Relaxed surfaces of BN (R3m)

Miller indices refer to the conventional cell with roughly a = 2.5 Å, c = 9.8 Å. A slab's termination, or an adsorbate's site, needn't be the most stable one. Unless it was free, the lattice is the bulk crystal's, which may come from another functional.

A (0001) slab (5 B and 5 N atoms), relaxed in r2SCAN+rVV10 with the first 2 atoms held:
10
Lattice="2.5003 0 0 -1.2501 2.1653 0 0 0 26.1947" pbc="T T F"
B 1.25 0.722 13.099
N 0 1.444 13.096
B 0 0 6.582
N 1.25 0.722 6.58
N 0 0 9.841
B 0 1.444 9.842
B 0 0 16.354
N 1.25 0.722 16.353
N 0 0 19.614
B 0 1.444 19.613

A (11-20) slab (15 B and 15 N atoms), relaxed in r2SCAN+rVV10:
30
Lattice="3.5589 0 0 -1.7565 3.9583 0 0 0 30.6818" pbc="T T F"
N -0.58 1.345 6.512
B -0.052 0.216 6.869
B -0.849 1.955 7.77
N -1.426 3.287 7.849
N -0.575 1.311 9.078
B -1.74 3.955 9.114
B -0.87 1.962 10.332
N 2.1 3.28 10.348
N 2.97 1.299 11.587
B 1.801 3.939 11.596
B 2.674 1.956 12.839
N 2.084 3.274 12.843
N 2.959 1.294 14.09
B 1.791 3.934 14.092
B 2.668 1.954 15.341
N 2.08 3.273 15.341
N 2.959 1.294 16.592
B 1.791 3.934 16.59
B 2.674 1.956 17.843
N 2.084 3.274 17.839
N 2.97 1.299 19.094
B 1.801 3.939 19.086
B -0.87 1.962 20.35
N 2.1 3.28 20.334
N -0.575 1.311 21.604
B -1.74 3.955 21.568
N -1.426 3.287 22.833
B -0.849 1.955 22.912
B -0.052 0.216 23.813
N -0.58 1.345 24.169

A (01-18) slab (30 B and 30 N atoms), relaxed in r2SCAN+rVV10 with the first 26 atoms held:
60
Lattice="5.0005 0 0 0 6.6274 0 0 0 29.122" pbc="T T F"
N 0 4.45 11.547
N 2.5 4.45 11.547
B 1.25 3.823 11.904
B 3.75 3.823 11.904
N 1.25 2.564 12.61
N 3.75 2.564 12.61
B 0 1.936 12.967
B 2.5 1.936 12.967
N 0 0.677 13.673
N 2.5 0.677 13.673
B 1.25 0.05 14.03
B 3.75 0.05 14.03
N 1.25 5.418 14.736
N 3.75 5.418 14.736
B 0 4.791 15.092
B 2.5 4.791 15.092
N 0 3.532 15.798
N 2.5 3.532 15.798
B 1.25 2.904 16.155
B 3.75 2.904 16.155
N 1.25 1.645 16.861
N 3.75 1.645 16.861
B 0 1.018 17.218
B 2.5 1.018 17.218
N 0 6.386 17.924
N 2.5 6.386 17.924
B 1.25 6.22 6.952
N 0.09 5.392 7.289
N 2.411 5.392 7.289
B 3.751 4.859 7.606
B 1.25 4.606 7.696
N 3.751 3.545 8.324
N 1.25 3.403 8.376
B 2.529 2.847 8.718
B 4.972 2.847 8.718
N 2.514 1.603 9.436
N 4.987 1.603 9.436
B 1.25 0.983 9.791
B 3.75 0.965 9.803
N 1.25 6.346 10.488
N 3.75 6.335 10.493
B 0.002 5.712 10.855
B 2.499 5.712 10.855
B 1.25 5.759 18.291
B 3.75 5.757 18.288
N 1.25 4.503 18.991
N 3.75 4.499 18.984
B 0 3.879 19.361
B 2.501 3.879 19.362
N 2.499 2.611 20.047
N 0.001 2.618 20.058
B 1.25 1.978 20.407
B 3.75 1.993 20.416
N 1.25 0.714 21.1
N 3.75 0.736 21.114
B 2.519 0.058 21.437
B 4.982 0.085 21.486
N 2.509 5.385 22.042
N 4.99 5.46 22.182
B 1.253 5.11 22.372

A (01-18) slab (30 B and 30 N atoms), relaxed in r2SCAN+rVV10 with the first 26 atoms held:
60
Lattice="5.0005 0 0 0 6.6274 0 0 0 29.122" pbc="T T F"
N 0 4.45 11.547
N 2.5 4.45 11.547
B 1.25 3.823 11.904
B 3.75 3.823 11.904
N 1.25 2.564 12.61
N 3.75 2.564 12.61
B 0 1.936 12.967
B 2.5 1.936 12.967
N 0 0.677 13.673
N 2.5 0.677 13.673
B 1.25 0.05 14.03
B 3.75 0.05 14.03
N 1.25 5.418 14.736
N 3.75 5.418 14.736
B 0 4.791 15.092
B 2.5 4.791 15.092
N 0 3.532 15.798
N 2.5 3.532 15.798
B 1.25 2.904 16.155
B 3.75 2.904 16.155
N 1.25 1.645 16.861
N 3.75 1.645 16.861
B 0 1.018 17.218
B 2.5 1.018 17.218
N 0 6.386 17.924
N 2.5 6.386 17.924
B 1.25 6.22 6.946
N 0.09 5.396 7.296
N 2.411 5.396 7.297
B 3.75 4.863 7.612
B 1.25 4.612 7.708
N 3.75 3.549 8.33
N 1.25 3.409 8.388
B 2.529 2.851 8.726
B 4.972 2.851 8.726
N 2.514 1.607 9.442
N 4.987 1.607 9.442
B 1.25 0.986 9.797
B 3.75 0.968 9.808
N 1.25 6.348 10.491
N 3.75 6.337 10.497
B 0.002 5.713 10.857
B 2.499 5.713 10.857
B 1.25 5.759 18.291
B 3.75 5.757 18.288
N 1.25 4.503 18.992
N 3.75 4.499 18.985
B 0 3.879 19.361
B 2.5 3.879 19.361
N 0.001 2.615 20.053
N 2.499 2.615 20.053
B 1.25 1.978 20.408
B 3.75 1.993 20.415
N 1.25 0.715 21.103
N 3.75 0.737 21.112
B 2.52 0.073 21.463
B 4.981 0.074 21.463
N 2.509 5.431 22.121
N 4.992 5.431 22.122
B 1.25 5.092 22.369

A (11-26) slab (15 B and 15 N atoms), relaxed in r2SCAN+rVV10 with the first 10 atoms held:
30
Lattice="4.3306 0 0 1.4435 4.1028 0 0 0 27.0582" pbc="T T F"
N 2.165 0.292 11.546
B 3.609 0.295 11.548
N 1.444 3.633 12.537
B 2.887 3.636 12.539
N 3.609 2.872 13.528
B 5.052 2.874 13.53
N 1.444 2.11 14.519
B 2.887 2.112 14.521
N 3.609 1.348 15.511
B 0.722 1.35 15.512
N 2.844 0.045 6.522
B 5.529 3.908 6.81
B 3.621 3.364 7.514
N 2.172 3.33 7.584
B 1.435 2.552 8.584
N 4.324 2.571 8.55
N 2.165 1.808 9.567
B 3.609 1.815 9.552
B 1.442 1.052 10.557
N 4.329 1.053 10.55
N 1.443 0.585 16.506
B 2.885 0.593 16.501
B 2.166 3.925 17.502
N 5.053 3.935 17.49
N 2.88 3.157 18.496
B 4.322 3.194 18.474
B 2.182 2.356 19.524
N 5.062 2.408 19.469
B 4.088 1.819 20.233
N 2.848 1.553 20.504
